Relaxed point defects in LiCd2Al5Te10 (P1)

Each is one defect in a periodic cell, named by the atoms that it adds and removes. Nearby atoms may have rearranged, and its site needn't be the most stable one. Unless it was free, the lattice is the bulk crystal's, which may come from another functional.

Cd in place of one Li atom (Al40Cd17Li7Te80, charge +1), relaxed in r2SCAN+rVV10:
144
Lattice="2.3644 -15.1805 -9.8352 -14.5012 -5.0756 9.8354 -14.5063 -5.0711 -9.8419" pbc="T T T"
Te -12.209 -18.465 -17.577
Al -9.722 -18.194 -16.691
Al -13.879 -19.261 -15.678
Te -9.861 -16.613 -14.611
Te -13.707 -17.383 -13.856
Al -7.4 -16.159 -13.741
Te -18.1 -18.566 -12.949
Te -14.967 -13.587 -12.655
Al -12.482 -13.272 -11.855
Cd -15.55 -18.127 -11.833
Te -7.369 -14.399 -11.834
Te -10.56 -19.283 -11.737
Te -0.238 -15.543 -10.954
Te -11.635 -15.525 -10.915
Al -13.501 -9.078 -10.86
Te -14.492 -20.588 -10.834
Al -19.551 -19.156 -10.826
Te -8.424 -10.463 -10.827
Te -18.627 -21.498 -9.989
Te -12.56 -11.383 -9.981
Li -9.102 -15.273 -9.906
Al -23.536 -20.219 -9.816
Al -12.078 -20.228 -9.816
Al -17.487 -10.127 -9.818
Te -15.625 -16.238 -9.748
Te -4.155 -16.237 -9.746
Te -22.842 -22.619 -8.99
Te -16.784 -12.511 -8.985
Te -5.319 -12.493 -8.985
Al -13.132 -16.175 -8.891
Li -16.177 -21.324 -8.836
Te -19.665 -17.6 -8.758
Te -8.193 -17.591 -8.755
Al -1.688 -16.197 -8.846
Li -10.105 -11.203 -8.835
Te -13.581 -7.535 -8.731
Te -12.017 -18.388 -7.953
Te -5.96 -8.258 -7.951
Te -23.489 -18.391 -7.948
Al -17.257 -17.163 -7.912
Al -5.791 -17.159 -7.899
Te -17.423 -8.285 -7.949
Al -11.137 -7.028 -7.903
Cd -20.273 -22.31 -7.811
Te -20.638 -13.507 -7.799
Te -9.167 -13.496 -7.797
Cd -14.232 -12.2 -7.807
Cd -2.775 -12.166 -7.805
Te -16.385 -19.449 -6.887
Al -18.215 -13.17 -6.865
Al -6.742 -13.152 -6.863
Te -10.317 -9.325 -6.889
Te -1.794 -14.599 -6.752
Te -13.26 -14.623 -6.746
Te -17.091 -15.385 -5.975
Te -5.616 -15.368 -5.976
Te -11.03 -5.253 -5.972
Cd -25.193 -19.218 -5.863
Cd -13.73 -19.218 -5.882
Al -22.286 -14.193 -5.889
Al -10.819 -14.169 -5.887
Cd -7.651 -9.09 -5.854
Te -20.373 -20.299 -5.843
Te -14.298 -10.187 -5.836
Te -2.832 -10.165 -5.834
Cd -19.138 -9.108 -5.848
Te -21.489 -16.554 -5.045
Te -10.013 -16.536 -5.042
Te -15.414 -6.432 -5.046
Te -3.954 -6.417 -5.042
Al -17.924 -20.27 -4.898
Al -11.851 -10.142 -4.885
Al -0.387 -10.129 -4.884
Te -18.299 -11.572 -4.78
Te -6.83 -11.558 -4.776
Te -22.14 -12.333 -4.032
Te -10.663 -12.32 -4.021
Cd -1.361 -6.085 -3.956
Cd -18.9 -16.203 -3.948
Cd -7.413 -16.191 -3.941
Al -15.85 -11.111 -3.909
Al -4.376 -11.1 -3.905
Cd -12.826 -6.084 -3.923
Te -25.415 -17.262 -3.836
Te -13.943 -17.262 -3.842
Te -19.349 -7.133 -3.842
Te -7.881 -7.127 -3.837
Te -26.529 -13.512 -3.104
Te -15.064 -13.507 -3.111
Te -9.002 -3.38 -3.108
Al -22.92 -17.316 -2.976
Al -11.461 -17.248 -2.981
Al -16.86 -7.194 -2.972
Al -5.388 -7.183 -2.974
Te -17.995 -18.656 -2.822
Te -23.385 -8.53 -2.835
Te -11.926 -8.528 -2.82
Te -10.336 -19.435 -2.046
Al -15.53 -18.281 -2.016
Cd -23.957 -13.083 -2.009
Cd -12.513 -13.04 -2.01
Te -15.802 -9.349 -2.003
Te -4.335 -9.338 -1.998
Al -20.907 -8.21 -2.008
Al -9.442 -8.204 -2.007
Cd -6.445 -2.947 -2.009
Te -18.992 -14.237 -1.903
Te -7.519 -14.222 -1.903
Te -1.465 -4.104 -1.903
Te -20.067 -10.473 -1.084
Te -8.599 -10.463 -1.076
Te -11.451 -15.508 -0.988
Al -16.522 -14.082 -0.991
Te -5.392 -5.4 -0.991
Al -10.451 -3.974 -0.985
Te -15.598 -16.432 -0.138
Li -17.536 -10.218 -0.072
Li -6.066 -10.212 -0.068
Te -9.522 -6.313 -0.148
Al -20.509 -15.174 0.022
Te -24.056 -11.178 0.072
Te -12.587 -11.173 0.092
Al -21.555 -11.114 0.946
Te -13.75 -7.436 0.862
Li -13.158 -16.202 0.991
Al -10.093 -11.104 0.95
Li -7.073 -6.145 1.004
Te -16.629 -12.535 1.083
Al -14.221 -12.095 1.927
Te -17.606 -8.44 2.038
Cd -11.186 -7.13 2.016
Te -7.275 -4.265 2.945
Te -13.346 -14.375 2.965
Al -15.182 -8.107 2.971
Te -21.699 -9.565 3.087
Te -10.226 -9.552 3.094
Te -14.054 -10.316 3.865
Al -19.252 -9.136 3.947
Te -11.262 -5.111 3.995
Al -8.808 -5.081 4.944
Te -15.276 -6.501 5.063
Te -19.118 -7.275 5.802
Al -12.815 -6.078 5.884
Cd -14.502 -5.144 9.766

Al in place of one Cd atom (Al41Cd15Li8Te80, charge +1), relaxed in r2SCAN+rVV10:
144
Lattice="2.3644 -15.1805 -9.8352 -14.5012 -5.0756 9.8354 -14.5063 -5.0711 -9.8419" pbc="T T T"
Te -12.199 -18.55 -17.649
Al -9.81 -18.172 -16.663
Al -13.818 -19.206 -15.719
Te -9.864 -16.585 -14.588
Te -13.701 -17.372 -13.853
Al -7.392 -16.137 -13.75
Te -18.11 -18.575 -12.954
Te -14.963 -13.589 -12.657
Al -12.476 -13.277 -11.857
Te -10.531 -19.426 -11.84
Cd -15.562 -18.113 -11.849
Te -7.366 -14.394 -11.831
Te -11.628 -15.54 -10.919
Te -0.163 -15.511 -10.906
Te -14.51 -20.588 -10.828
Al -19.556 -19.158 -10.826
Te -8.416 -10.454 -10.825
Al -13.49 -9.05 -10.833
Te -18.625 -21.5 -9.99
Te -12.556 -11.389 -9.988
Li -9.101 -15.267 -9.908
Al -23.55 -20.25 -9.805
Al -17.466 -10.108 -9.809
Te -15.621 -16.244 -9.748
Te -4.151 -16.23 -9.742
Te -16.791 -12.507 -8.985
Te -5.296 -12.498 -8.973
Te -22.859 -22.651 -8.939
Al -13.127 -16.179 -8.897
Al -1.653 -16.17 -8.883
Li -16.187 -21.335 -8.82
Te -19.666 -17.587 -8.77
Te -8.208 -17.611 -8.801
Li -10.104 -11.215 -8.846
Te -13.608 -7.484 -8.762
Te -23.488 -18.392 -7.96
Te -11.997 -18.408 -8.001
Te -5.957 -8.262 -7.953
Al -17.26 -17.163 -7.909
Al -5.793 -17.168 -7.921
Te -17.413 -8.267 -7.937
Al -11.212 -7.083 -7.897
Cd -20.28 -22.307 -7.812
Te -20.643 -13.511 -7.794
Te -9.163 -13.498 -7.791
Cd -14.23 -12.208 -7.831
Cd -2.734 -12.192 -7.799
Te -16.377 -19.446 -6.891
Al -18.214 -13.172 -6.865
Al -6.734 -13.158 -6.864
Te -10.302 -9.34 -6.887
Te -13.258 -14.625 -6.752
Te -1.747 -14.634 -6.719
Te -17.092 -15.385 -5.975
Te -5.629 -15.388 -5.985
Te -20.362 -20.289 -5.851
Cd -25.197 -19.2 -5.869
Cd -13.713 -19.225 -5.884
Al -22.286 -14.189 -5.874
Al -10.82 -14.166 -5.882
Te -14.336 -10.186 -5.858
Cd -19.132 -9.115 -5.87
Cd -7.635 -9.105 -5.854
Te -11.156 -5.297 -5.871
Te -2.825 -10.173 -5.839
Te -21.488 -16.553 -5.044
Te -10.019 -16.527 -5.042
Te -3.949 -6.416 -5.044
Al -17.914 -20.262 -4.893
Al -23.319 -10.154 -4.885
Al -11.892 -10.142 -4.943
Al -0.378 -10.116 -4.892
Te -15.274 -6.386 -4.949
Te -18.31 -11.575 -4.776
Te -6.827 -11.571 -4.77
Te -22.146 -12.333 -4.009
Te -10.693 -12.283 -4.022
Te -13.939 -17.269 -3.853
Cd -18.895 -16.214 -3.944
Cd -7.425 -16.204 -3.941
Al -15.854 -11.137 -3.913
Al -4.371 -11.102 -3.91
Te -7.866 -7.114 -3.854
Al -12.824 -6.085 -3.94
Cd -1.356 -6.075 -3.941
Te -25.412 -17.258 -3.834
Te -19.3 -7.146 -3.844
Te -26.529 -13.511 -3.102
Te -15.063 -13.523 -3.109
Te -8.965 -3.362 -3.139
Al -22.918 -17.309 -2.974
Al -11.453 -17.308 -2.978
Al -5.37 -7.172 -2.969
Te -11.962 -8.391 -2.914
Al -16.835 -7.222 -2.926
Te -17.996 -18.656 -2.821
Te -23.379 -8.529 -2.824
Te -10.394 -19.463 -2.004
Al -15.512 -18.334 -2.02
Cd -23.982 -13.065 -1.982
Cd -12.512 -13.073 -2
Te -15.789 -9.384 -1.989
Te -4.344 -9.343 -1.998
Al -20.898 -8.212 -2.011
Al -9.432 -8.143 -2.019
Cd -6.41 -2.926 -2.001
Te -18.989 -14.241 -1.903
Te -7.527 -14.243 -1.888
Te -1.455 -4.099 -1.901
Te -20.075 -10.48 -1.079
Te -8.657 -10.435 -1.123
Te -11.453 -15.53 -0.994
Al -16.519 -14.111 -0.985
Te -5.379 -5.391 -0.987
Al -10.393 -3.981 -1.029
Te -15.589 -16.454 -0.149
Li -17.545 -10.233 -0.062
Li -6.102 -10.204 -0.083
Te -9.516 -6.307 -0.133
Al -20.499 -15.185 0.021
Al -14.464 -5.094 0.006
Te -24.082 -11.173 0.138
Te -12.588 -11.169 0.073
Al -10.101 -11.106 0.943
Te -13.741 -7.457 0.856
Li -13.144 -16.254 0.996
Al -21.566 -11.12 0.955
Li -7.053 -6.139 1.012
Te -16.622 -12.545 1.078
Al -14.218 -12.096 1.92
Te -17.611 -8.45 2.042
Cd -11.191 -7.122 2.049
Te -13.339 -14.383 2.945
Al -15.184 -8.114 2.978
Te -7.283 -4.265 2.954
Te -21.709 -9.564 3.09
Te -10.22 -9.555 3.084
Te -14.052 -10.323 3.862
Al -19.26 -9.13 3.961
Te -11.26 -5.102 4.003
Te -15.255 -6.503 5.05
Te -19.096 -7.263 5.805
Al -12.804 -6.048 5.926
Li -14.49 -5.163 9.754

One interstitial Li atom (Al40Cd16Li9Te80, charge +1), relaxed in r2SCAN+rVV10:
145
Lattice="2.3644 -15.1805 -9.8352 -14.5012 -5.0756 9.8354 -14.5063 -5.0711 -9.8419" pbc="T T T"
Te -12.197 -18.568 -17.646
Al -9.774 -18.221 -16.706
Al -13.844 -19.261 -15.742
Te -9.862 -16.627 -14.618
Te -13.686 -17.397 -13.878
Al -7.409 -16.168 -13.746
Te -18.108 -18.586 -12.942
Te -14.85 -13.515 -12.81
Cd -15.522 -18.219 -11.912
Te -7.366 -14.409 -11.836
Al -12.404 -13.253 -11.824
Te -10.553 -19.288 -11.741
Te -11.626 -15.541 -10.926
Te -0.163 -15.513 -10.91
Te -14.48 -20.622 -10.822
Al -19.562 -19.188 -10.819
Li -16.592 -14.167 -10.845
Te -8.416 -10.462 -10.83
Al -13.466 -9.015 -10.828
Te -18.62 -21.515 -9.983
Te -12.546 -11.366 -9.984
Li -9.087 -15.284 -9.904
Al -23.548 -20.242 -9.817
Te -15.563 -16.421 -9.705
Te -4.159 -16.227 -9.742
Te -22.848 -22.632 -8.987
Te -5.312 -12.495 -8.987
Al -13.056 -16.175 -8.86
Al -1.667 -16.142 -8.888
Li -16.176 -21.337 -8.827
Te -19.67 -17.618 -8.754
Te -16.756 -12.37 -8.829
Li -10.09 -11.196 -8.828
Te -13.59 -7.479 -8.752
Te -8.188 -17.598 -8.749
Te -23.494 -18.399 -7.954
Te -12.003 -18.408 -7.937
Al -17.289 -17.201 -7.857
Al -5.78 -17.164 -7.902
Te -5.955 -8.262 -7.946
Te -17.429 -8.245 -7.948
Al -11.18 -7.038 -7.904
Cd -20.296 -22.317 -7.812
Te -20.648 -13.503 -7.786
Te -9.173 -13.503 -7.803
Cd -14.109 -12.166 -7.756
Cd -2.754 -12.185 -7.828
Te -16.383 -19.473 -6.867
Al -6.742 -13.174 -6.879
Te -10.314 -9.326 -6.88
Al -18.256 -13.188 -6.794
Te -13.25 -14.632 -6.731
Te -1.794 -14.599 -6.737
Te -17.083 -15.39 -5.964
Te -5.617 -15.378 -5.973
Te -11.019 -5.253 -5.975
Cd -25.186 -19.241 -5.865
Al -22.299 -14.195 -5.867
Al -10.795 -14.187 -5.87
Cd -19.131 -9.101 -5.859
Cd -7.659 -9.094 -5.865
Te -20.367 -20.31 -5.836
Cd -13.721 -19.226 -5.849
Te -14.29 -10.155 -5.818
Te -2.835 -10.162 -5.842
Te -21.477 -16.555 -5.05
Te -3.959 -6.418 -5.053
Te -10.008 -16.552 -5.044
Al -0.373 -10.187 -4.955
Te -15.415 -6.433 -5.041
Al -17.926 -20.288 -4.874
Al -23.318 -10.156 -4.887
Al -11.839 -10.135 -4.873
Te -6.836 -11.575 -4.794
Te -18.303 -11.559 -4.747
Te -22.133 -12.336 -4.018
Te -10.667 -12.325 -4.019
Al -4.38 -11.154 -3.958
Cd -1.38 -5.976 -3.998
Cd -18.899 -16.221 -3.922
Cd -7.416 -16.21 -3.938
Al -15.833 -11.122 -3.901
Cd -12.821 -6.083 -3.947
Te -25.392 -17.267 -3.846
Te -13.939 -17.26 -3.839
Te -19.343 -7.142 -3.836
Te -7.905 -7.121 -3.849
Te -26.526 -13.518 -3.116
Te -15.06 -13.516 -3.104
Te -8.998 -3.383 -3.108
Al -22.899 -17.317 -2.974
Al -11.444 -17.314 -2.976
Al -16.85 -7.212 -2.979
Al -5.424 -7.112 -2.996
Te -17.991 -18.663 -2.816
Te -23.393 -8.541 -2.82
Te -11.932 -8.522 -2.809
Te -10.4 -19.475 -2.002
Al -15.509 -18.333 -2.013
Cd -23.972 -13.074 -1.999
Cd -12.501 -13.071 -2.002
Te -15.799 -9.363 -1.994
Te -4.557 -9.383 -2.032
Al -20.911 -8.225 -2.012
Al -9.454 -8.198 -1.998
Cd -6.45 -2.917 -2.007
Te -18.99 -14.235 -1.903
Te -7.52 -14.231 -1.898
Te -1.438 -4.087 -1.9
Te -20.067 -10.48 -1.074
Te -8.632 -10.474 -1.083
Te -11.451 -15.532 -0.998
Al -16.518 -14.107 -0.986
Te -5.395 -5.39 -0.981
Al -10.445 -3.972 -0.983
Te -15.585 -16.444 -0.149
Li -17.537 -10.229 -0.067
Te -9.516 -6.312 -0.141
Al -20.505 -15.176 0.024
Li -6.16 -10.254 0.01
Al -14.424 -5.054 0.015
Al -2.987 -4.97 0.008
Te -24.059 -11.19 0.089
Te -12.601 -11.178 0.084
Te -13.733 -7.444 0.843
Al -21.565 -11.122 0.949
Li -13.131 -16.283 0.988
Al -10.113 -11.12 0.953
Li -7.075 -6.137 1.015
Te -16.635 -12.551 1.084
Al -14.226 -12.111 1.916
Te -17.594 -8.45 2.041
Cd -11.182 -7.124 2.031
Te -13.332 -14.4 2.927
Al -15.165 -8.091 2.959
Te -7.272 -4.268 2.959
Te -21.698 -9.567 3.09
Te -10.228 -9.559 3.09
Te -14.04 -10.312 3.839
Al -19.258 -9.117 3.945
Te -11.255 -5.112 3.998
Te -15.254 -6.513 5.056
Te -19.093 -7.283 5.824
Al -12.798 -6.049 5.921
Li -14.492 -5.17 9.76

Al in place of one Li atom (Al41Cd16Li7Te80, charge +2), relaxed in r2SCAN+rVV10:
144
Lattice="2.3644 -15.1805 -9.8352 -14.5012 -5.0756 9.8354 -14.5063 -5.0711 -9.8419" pbc="T T T"
Te -12.185 -18.559 -17.675
Al -9.663 -18.194 -16.733
Al -13.896 -19.307 -15.694
Te -9.871 -16.622 -14.653
Te -13.685 -17.403 -13.905
Al -7.403 -16.171 -13.758
Te -18.096 -18.561 -12.96
Te -14.967 -13.599 -12.666
Cd -15.537 -18.133 -11.858
Al -12.489 -13.249 -11.858
Te -7.374 -14.416 -11.848
Te -10.559 -19.27 -11.732
Te -11.637 -15.497 -10.917
Te -0.092 -15.512 -10.858
Al -13.549 -9.084 -10.906
Te -14.487 -20.585 -10.84
Al -19.543 -19.147 -10.834
Te -8.426 -10.474 -10.824
Te -18.615 -21.487 -9.995
Te -12.584 -11.352 -9.969
Li -9.101 -15.272 -9.905
Al -23.515 -20.196 -9.816
Al -12.076 -20.227 -9.814
Te -15.621 -16.248 -9.765
Te -4.113 -16.244 -9.76
Al -17.501 -10.15 -9.819
Te -22.798 -22.604 -9.024
Te -16.784 -12.53 -8.988
Te -5.33 -12.498 -8.991
Al -13.133 -16.175 -8.899
Li -16.168 -21.324 -8.839
Te -19.659 -17.602 -8.761
Te -8.169 -17.581 -8.752
Al -1.67 -16.25 -8.798
Li -10.113 -11.211 -8.836
Te -13.629 -7.389 -8.827
Te -12.006 -18.381 -7.955
Te -5.969 -8.26 -7.952
Te -23.477 -18.378 -7.939
Al -17.252 -17.166 -7.919
Al -5.764 -17.154 -7.901
Te -17.407 -8.332 -7.92
Al -11.13 -6.981 -7.909
Cd -20.237 -22.299 -7.808
Te -20.635 -13.513 -7.798
Te -9.18 -13.507 -7.784
Cd -14.245 -12.213 -7.793
Cd -2.798 -12.16 -7.806
Te -16.382 -19.452 -6.888
Al -18.213 -13.182 -6.863
Al -6.75 -13.147 -6.862
Te -10.361 -9.303 -6.919
Te -1.81 -14.607 -6.751
Te -13.263 -14.634 -6.744
Te -17.085 -15.396 -5.975
Te -5.609 -15.36 -5.981
Te -11.026 -5.246 -5.959
Cd -25.195 -19.202 -5.866
Cd -13.727 -19.221 -5.903
Al -22.279 -14.194 -5.886
Al -10.828 -14.178 -5.87
Cd -7.679 -9.077 -5.867
Te -20.358 -20.293 -5.838
Te -14.302 -10.175 -5.85
Te -2.833 -10.162 -5.836
Cd -19.154 -9.128 -5.824
Te -3.965 -6.428 -5.051
Te -21.47 -16.552 -5.036
Te -10.011 -16.549 -5.003
Te -15.408 -6.458 -5.049
Al -17.908 -20.274 -4.892
Al -23.322 -10.152 -4.885
Al -11.862 -10.13 -4.889
Al -0.384 -10.14 -4.897
Te -18.303 -11.589 -4.775
Te -6.841 -11.542 -4.786
Te -22.135 -12.329 -4.03
Te -10.667 -12.306 -4.029
Cd -1.37 -6.109 -3.982
Te -13.937 -17.248 -3.859
Cd -18.877 -16.219 -3.935
Cd -7.394 -16.181 -3.938
Al -15.855 -11.105 -3.92
Al -4.384 -11.097 -3.911
Cd -12.832 -6.081 -3.899
Te -25.413 -17.25 -3.837
Te -19.357 -7.134 -3.841
Te -7.895 -7.128 -3.836
Te -26.519 -13.535 -3.103
Te -15.063 -13.5 -3.117
Te -9.007 -3.386 -3.111
Al -22.915 -17.32 -2.98
Al -16.868 -7.2 -2.969
Al -5.398 -7.19 -2.979
Al -11.484 -17.193 -2.94
Te -17.952 -18.681 -2.795
Te -23.399 -8.529 -2.827
Te -11.93 -8.527 -2.815
Al -15.488 -18.255 -2.015
Cd -23.936 -13.093 -2.004
Cd -12.523 -13.003 -2.016
Te -15.801 -9.351 -2.007
Te -4.34 -9.341 -2.002
Al -20.915 -8.207 -2
Al -9.446 -8.202 -1.997
Cd -6.449 -2.965 -2.021
Te -10.469 -19.471 -1.94
Te -18.989 -14.242 -1.904
Te -7.511 -14.2 -1.913
Te -1.507 -4.119 -1.928
Te -20.069 -10.471 -1.085
Te -8.601 -10.46 -1.073
Te -11.453 -15.463 -0.956
Al -16.519 -14.075 -0.996
Te -5.407 -5.415 -0.989
Al -10.449 -3.974 -0.978
Te -15.595 -16.429 -0.128
Li -17.535 -10.22 -0.071
Li -6.066 -10.214 -0.068
Te -9.536 -6.313 -0.132
Al -20.51 -15.174 0.02
Te -24.049 -11.166 0.059
Te -12.586 -11.158 0.097
Te -13.747 -7.434 0.864
Li -13.16 -16.216 0.991
Al -21.547 -11.106 0.952
Al -10.091 -11.095 0.957
Li -7.082 -6.154 1.012
Te -16.626 -12.54 1.085
Al -14.216 -12.099 1.922
Te -17.607 -8.441 2.042
Cd -11.197 -7.121 2.045
Te -13.342 -14.384 2.957
Al -15.182 -8.116 2.967
Te -7.285 -4.27 2.953
Te -21.694 -9.56 3.096
Te -10.222 -9.546 3.103
Te -14.052 -10.321 3.864
Al -19.243 -9.136 3.958
Te -11.29 -5.099 4.046
Te -15.293 -6.506 5.064
Te -19.104 -7.273 5.817
Al -12.84 -6.122 5.904
Al -14.504 -5.115 9.791

Li in place of one Cd atom (Al40Cd15Li9Te80, charge -1), relaxed in r2SCAN+rVV10:
144
Lattice="2.3644 -15.1805 -9.8352 -14.5012 -5.0756 9.8354 -14.5063 -5.0711 -9.8419" pbc="T T T"
Te -12.19 -18.549 -17.633
Al -9.766 -18.176 -16.664
Al -13.839 -19.222 -15.723
Te -9.871 -16.548 -14.652
Te -13.709 -17.368 -13.865
Al -7.461 -16.17 -13.75
Te -18.102 -18.564 -12.933
Te -14.958 -13.595 -12.651
Cd -15.532 -18.115 -11.854
Al -12.456 -13.243 -11.882
Te -7.359 -14.4 -11.84
Te -10.56 -19.278 -11.739
Te -11.636 -15.508 -10.906
Te -0.164 -15.513 -10.91
Te -14.493 -20.583 -10.827
Al -19.563 -19.161 -10.819
Te -8.42 -10.472 -10.829
Al -13.479 -9.039 -10.824
Te -18.625 -21.501 -9.98
Te -12.562 -11.376 -9.981
Li -9.097 -15.273 -9.917
Al -23.537 -20.208 -9.776
Al -12.07 -20.227 -9.817
Al -17.474 -10.113 -9.82
Te -15.623 -16.249 -9.742
Te -4.148 -16.235 -9.743
Te -22.857 -22.629 -8.985
Te -16.781 -12.502 -8.977
Te -5.309 -12.491 -8.979
Al -13.126 -16.163 -8.892
Al -1.656 -16.16 -8.881
Li -16.175 -21.325 -8.829
Te -8.192 -17.593 -8.754
Li -10.109 -11.204 -8.838
Te -13.589 -7.467 -8.766
Te -19.672 -17.611 -8.745
Te -12.032 -18.388 -7.952
Te -17.427 -8.274 -7.954
Te -23.57 -18.432 -7.905
Al -17.261 -17.172 -7.912
Al -5.784 -17.16 -7.909
Te -5.954 -8.262 -7.949
Al -11.185 -7.033 -7.903
Cd -20.313 -22.298 -7.81
Te -20.639 -13.509 -7.793
Te -9.166 -13.501 -7.795
Cd -14.214 -12.184 -7.818
Cd -2.75 -12.167 -7.807
Te -16.385 -19.454 -6.877
Al -18.212 -13.171 -6.866
Al -6.739 -13.155 -6.865
Te -10.316 -9.329 -6.888
Te -13.262 -14.616 -6.743
Te -1.78 -14.599 -6.748
Te -17.098 -15.389 -5.975
Te -5.628 -15.378 -5.976
Te -11.023 -5.252 -5.981
Cd -13.729 -19.223 -5.858
Al -22.296 -14.209 -5.886
Al -10.817 -14.18 -5.88
Cd -19.129 -9.105 -5.863
Cd -7.66 -9.095 -5.861
Te -20.369 -20.311 -5.822
Li -25.199 -19.222 -5.842
Te -14.298 -10.18 -5.836
Te -2.826 -10.163 -5.836
Te -21.499 -16.56 -5.034
Te -10.02 -16.543 -5.042
Te -15.419 -6.412 -5.042
Te -3.943 -6.408 -5.033
Al -17.928 -20.279 -4.885
Al -11.849 -10.142 -4.887
Al -0.353 -10.096 -4.921
Te -18.292 -11.569 -4.782
Te -6.822 -11.56 -4.779
Te -22.15 -12.343 -4.031
Te -10.678 -12.327 -4.018
Te -25.416 -17.316 -3.88
Cd -18.917 -16.217 -3.948
Cd -7.429 -16.198 -3.932
Al -15.838 -11.115 -3.908
Al -4.364 -11.101 -3.915
Cd -12.82 -6.069 -3.948
Cd -1.334 -6.088 -3.938
Te -13.941 -17.265 -3.833
Te -19.346 -7.145 -3.837
Te -7.878 -7.136 -3.834
Te -26.534 -13.525 -3.116
Te -15.061 -13.506 -3.098
Te -8.993 -3.376 -3.101
Al -22.976 -17.342 -2.984
Al -11.449 -17.293 -2.961
Al -16.851 -7.18 -2.976
Al -5.384 -7.179 -2.973
Te -17.988 -18.653 -2.822
Te -23.394 -8.538 -2.829
Te -11.925 -8.519 -2.826
Te -10.409 -19.467 -2.002
Al -15.511 -18.325 -2
Cd -23.977 -13.099 -2.005
Cd -12.502 -13.068 -1.974
Te -15.81 -9.346 -2.004
Te -4.344 -9.344 -2
Al -20.916 -8.211 -2.005
Al -9.443 -8.213 -2.001
Cd -6.443 -2.938 -2.005
Te -18.985 -14.249 -1.896
Te -7.522 -14.236 -1.896
Te -1.448 -4.105 -1.898
Te -20.068 -10.471 -1.076
Te -8.599 -10.466 -1.076
Te -11.448 -15.529 -0.98
Al -16.515 -14.103 -0.975
Te -5.385 -5.4 -0.988
Al -10.449 -3.97 -0.991
Te -15.571 -16.44 -0.135
Li -17.534 -10.219 -0.067
Li -6.07 -10.221 -0.062
Te -9.527 -6.312 -0.147
Al -20.517 -15.179 0.02
Te -24.055 -11.201 0.083
Te -12.59 -11.171 0.098
Al -21.565 -11.123 0.949
Te -13.744 -7.434 0.861
Al -10.082 -11.169 0.955
Li -7.074 -6.144 1.005
Li -13.127 -16.222 1.06
Te -16.618 -12.528 1.074
Al -14.197 -12.154 1.942
Te -17.604 -8.439 2.044
Cd -11.179 -7.145 2.033
Te -13.257 -14.354 3.009
Al -15.173 -8.114 2.973
Te -7.279 -4.266 2.954
Te -21.692 -9.553 3.079
Te -10.222 -9.568 3.079
Te -14.059 -10.324 3.854
Al -19.252 -9.127 3.957
Te -11.264 -5.123 4
Al -8.817 -5.089 4.95
Te -15.255 -6.506 5.053
Te -19.095 -7.272 5.819
Al -12.803 -6.057 5.934
Li -14.497 -5.147 9.777
